Relaxed structures from a DFT study of a free-standing (101) film of 16 cation layers cut from polar orthorhombic (Pca21) HfO2; polar axis c, bare, faces named by its polarization as cut

They can include metastable forms, forms that only their symmetry keeps from distorting, and reference structures, such as a clean host or a free molecule. Many lattices were held, and may come from another functional. Learned potentials proposed many of the starting structures, and made any amorphous part.

A film (32 Hf and 64 O atoms), relaxed in r2SCAN+rVV10:
96
Lattice="5.0147 0 0 0 7.2581 0 0 0 44.5" pbc="T T F"
O 1.794 6.445 6.995
O 2.689 1.984 7.839
O 0.226 2.978 7.754
Hf 1.15 0.766 8.003
Hf 1.072 4.828 8.002
O 4.755 6.317 8.242
O 2.747 4.676 9.029
Hf 3.736 2.814 9.235
O 2.146 0.107 9.706
O 4.806 1.102 9.771
O 0.094 4.408 10.012
Hf 3.85 6.258 9.989
O 2.291 2.702 10.826
Hf 1.287 0.929 11.392
O 2.708 5.539 11.671
O 0.111 6.465 11.662
Hf 1.174 4.211 11.77
O 0.107 2.385 12.174
O 2.75 0.768 12.794
Hf 3.719 6.151 13.341
O 2.409 3.673 13.545
O 5.003 4.553 13.525
Hf 3.863 2.26 13.752
O 4.884 0.382 14.152
O 2.304 6.092 14.782
Hf 1.337 4.194 15.223
O 2.561 1.768 15.476
O 5.007 2.645 15.469
Hf 1.153 0.288 15.706
O 0.156 5.651 16.098
O 2.701 4.143 16.717
Hf 3.657 2.242 17.17
O 0.004 0.696 17.399
O 2.468 7.103 17.421
Hf 3.859 5.59 17.632
O 4.815 3.691 18.072
O 2.298 2.198 18.659
Hf 1.35 0.289 19.113
O 4.992 6.012 19.333
O 2.523 5.17 19.352
Hf 1.144 3.644 19.574
O 0.194 1.738 20.018
O 2.706 0.254 20.603
Hf 3.65 5.601 21.048
O 2.485 3.231 21.29
O 0.013 4.068 21.272
Hf 3.862 1.698 21.515
O 4.808 7.046 21.958
O 2.3 5.567 22.543
Hf 1.354 3.657 22.985
O 2.521 1.285 23.228
O 4.993 2.123 23.212
Hf 1.142 7.013 23.454
O 0.197 5.102 23.897
O 2.701 3.618 24.482
Hf 3.65 1.711 24.927
O 0.013 0.183 25.148
O 2.483 6.602 25.169
Hf 3.857 5.068 25.387
O 4.804 3.158 25.841
O 2.307 1.664 26.429
Hf 1.349 7.023 26.869
O 2.51 4.66 27.101
O 4.973 5.51 27.081
Hf 1.149 3.114 27.331
O 0.192 1.214 27.784
O 2.661 6.962 28.402
Hf 3.658 5.065 28.796
O 2.502 2.715 29.032
O 0.055 3.589 29.024
Hf 3.841 1.161 29.277
O 4.808 6.522 29.72
O 2.378 4.974 30.352
Hf 1.354 3.095 30.749
O 2.489 0.806 30.972
O 4.909 1.687 30.955
Hf 1.21 6.462 31.161
O 0.242 4.589 31.709
O 2.612 2.971 32.327
Hf 3.677 1.145 32.729
O 2.621 6.157 32.84
O 0.201 7.081 32.829
Hf 3.791 4.428 33.109
O 4.793 2.656 33.677
O 2.6 0.953 34.491
Hf 1.341 6.362 34.513
O 2.294 4.261 34.728
O 4.652 5.252 34.793
Hf 1.226 2.548 35.266
O 0.239 0.685 35.474
O 2.247 6.303 36.259
Hf 3.577 0.535 36.498
Hf 3.655 4.596 36.498
O 2.729 2.383 36.748
O 0.178 3.375 36.663
O 4.301 6.175 37.505

A film (32 Hf and 64 O atoms), relaxed in r2SCAN+rVV10:
96
Lattice="5.0147 0 0 0 7.2581 0 0 0 44.7" pbc="T T F"
O 1.924 6.359 7.007
O 4.676 3.518 7.819
Hf 1.291 4.63 7.863
O 2.159 2.428 7.972
Hf 1.302 0.588 8.207
O 0.106 6.131 8.647
Hf 3.656 2.794 9.391
O 2.525 4.685 9.39
O 0.006 1.27 9.714
O 2.478 0.299 9.768
Hf 3.86 6.047 10.184
O 4.779 4.19 10.56
O 2.353 2.643 11.072
Hf 1.381 0.83 11.554
O 2.467 5.76 11.85
O 4.933 6.648 11.796
Hf 1.222 4.092 11.963
O 0.254 2.239 12.491
O 2.693 0.778 13.069
Hf 3.668 6.106 13.52
O 2.549 3.788 13.712
O 0.085 4.62 13.66
Hf 3.871 2.212 13.95
O 4.789 0.317 14.439
O 2.321 6.093 15.011
Hf 1.367 4.18 15.404
O 4.966 2.69 15.644
O 2.493 1.848 15.655
Hf 1.156 0.274 15.9
O 0.204 5.618 16.332
O 2.696 4.156 16.923
Hf 3.642 2.245 17.359
O 0.024 0.722 17.582
O 2.503 7.154 17.605
Hf 3.862 5.595 17.823
O 4.79 3.686 18.285
O 2.295 2.218 18.855
Hf 1.358 0.304 19.303
O 2.511 5.205 19.539
O 4.989 6.031 19.52
Hf 1.141 3.661 19.766
O 0.205 1.747 20.218
O 2.711 0.276 20.793
Hf 3.648 5.622 21.237
O 2.487 3.255 21.478
O 0.011 4.086 21.463
Hf 3.866 1.721 21.707
O 4.807 7.064 22.151
O 2.299 5.589 22.732
Hf 1.355 3.68 23.175
O 2.524 1.306 23.418
O 4.997 2.143 23.405
Hf 1.143 7.036 23.645
O 0.199 5.122 24.091
O 2.703 3.638 24.672
Hf 3.651 1.732 25.119
O 0.015 0.205 25.34
O 2.484 6.623 25.359
Hf 3.857 5.089 25.578
O 4.803 3.179 26.035
O 2.309 1.683 26.622
Hf 1.349 7.042 27.06
O 2.507 4.682 27.291
O 4.97 5.535 27.273
Hf 1.151 3.133 27.522
O 0.194 1.234 27.978
O 2.658 6.981 28.597
Hf 3.657 5.084 28.988
O 2.506 2.738 29.224
O 0.06 3.614 29.215
Hf 3.841 1.179 29.469
O 4.807 6.541 29.913
O 2.381 4.993 30.547
Hf 1.355 3.116 30.94
O 4.908 1.709 31.145
O 2.489 0.828 31.164
Hf 1.211 6.482 31.352
O 0.243 4.608 31.9
O 2.61 2.991 32.52
Hf 3.678 1.165 32.921
O 2.621 6.178 33.031
O 0.202 7.101 33.019
Hf 3.791 4.449 33.298
O 4.793 2.677 33.867
O 2.6 0.973 34.682
Hf 1.34 6.382 34.704
O 2.294 4.282 34.918
O 4.652 5.272 34.982
Hf 1.225 2.569 35.455
O 0.238 0.706 35.662
O 2.246 6.324 36.45
Hf 3.577 0.556 36.688
Hf 3.655 4.617 36.688
O 2.729 2.405 36.936
O 0.178 3.395 36.852
O 4.302 6.196 37.693

A film (32 Hf and 64 O atoms), relaxed in r2SCAN+rVV10:
96
Lattice="5.0147 0 0 0 7.2581 0 0 0 42.6" pbc="T T F"
O 1.92 5.978 6.993
O 4.506 3.309 7.736
Hf 1.185 4.292 7.839
O 2.049 2.164 7.865
Hf 1.255 0.275 8.098
O 0.008 5.893 8.543
Hf 3.579 2.447 9.31
O 2.293 4.305 9.492
O 2.458 0.053 9.639
O 0.013 1.061 9.566
Hf 3.743 5.709 10.064
O 4.691 3.9 10.425
O 2.459 2.249 11.1
Hf 1.329 0.487 11.473
O 4.756 6.462 11.607
Hf 1.251 3.798 11.732
O 2.343 5.589 11.734
O 0.234 1.997 12.313
O 2.477 0.413 13.119
O 0.169 4.464 13.38
Hf 3.635 5.797 13.416
O 2.583 3.642 13.508
Hf 3.749 1.92 13.684
O 4.747 0.099 14.208
O 2.505 5.757 15.102
Hf 1.288 3.857 15.192
O 4.745 2.546 15.326
O 2.318 1.743 15.407
Hf 1.172 0.014 15.645
O 0.15 5.408 15.959
O 2.393 3.836 16.89
Hf 3.563 1.957 17.132
O 0.109 0.594 17.262
Hf 3.676 5.365 17.346
O 2.556 7.169 17.372
O 4.738 3.479 17.8
O 2.572 2.19 18.906
O 4.959 5.698 18.909
Hf 1.263 0.039 19.149
O 2.456 5.234 19.145
Hf 1.11 3.644 19.252
O 0.266 1.69 19.746
O 2.941 0.172 20.346
Hf 3.709 5.542 20.792
Hf 3.627 1.987 20.909
O 4.917 3.841 20.967
O 2.403 3.647 21.124
O 0.483 6.628 21.107
O 4.899 1.69 22.546
O 2.955 6.041 22.606
O 2.396 1.531 22.699
Hf 1.159 3.375 22.8
Hf 1.15 7.119 22.936
O 0.441 5.167 23.419
O 2.963 3.674 23.882
Hf 3.661 1.729 24.394
Hf 3.653 5.477 24.522
O 4.913 0.045 24.653
O 0.467 2.784 24.736
O 2.409 7.185 24.783
O 2.974 2.295 26.217
O 4.918 5.137 26.181
O 2.408 5.017 26.293
Hf 1.153 6.85 26.442
Hf 1.148 3.344 26.566
O 0.468 1.395 27.071
O 2.986 7.153 27.491
Hf 3.663 5.206 28.007
Hf 3.653 1.705 28.127
O 4.91 3.524 28.287
O 2.403 3.419 28.398
O 0.473 6.259 28.367
O 4.915 1.349 29.798
O 2.968 5.78 29.832
O 2.404 1.236 29.889
Hf 1.148 3.072 30.078
Hf 1.145 6.819 30.213
O 0.46 4.876 30.693
O 2.971 3.369 31.123
Hf 3.673 1.401 31.57
Hf 3.631 5.202 31.728
O 4.902 6.995 31.919
O 0.458 2.483 31.992
O 2.398 6.909 32.042
O 2.926 1.935 33.405
O 4.877 4.816 33.401
O 2.39 4.765 33.506
Hf 1.123 6.532 33.833
Hf 1.148 3.078 33.863
O 0.423 1.117 34.294
Hf 3.717 4.865 35.138
O 2.828 6.874 35.056
Hf 3.637 1.525 35.17
O 4.87 3.201 35.428
O 2.445 3.113 35.607
O 0.284 5.964 35.585
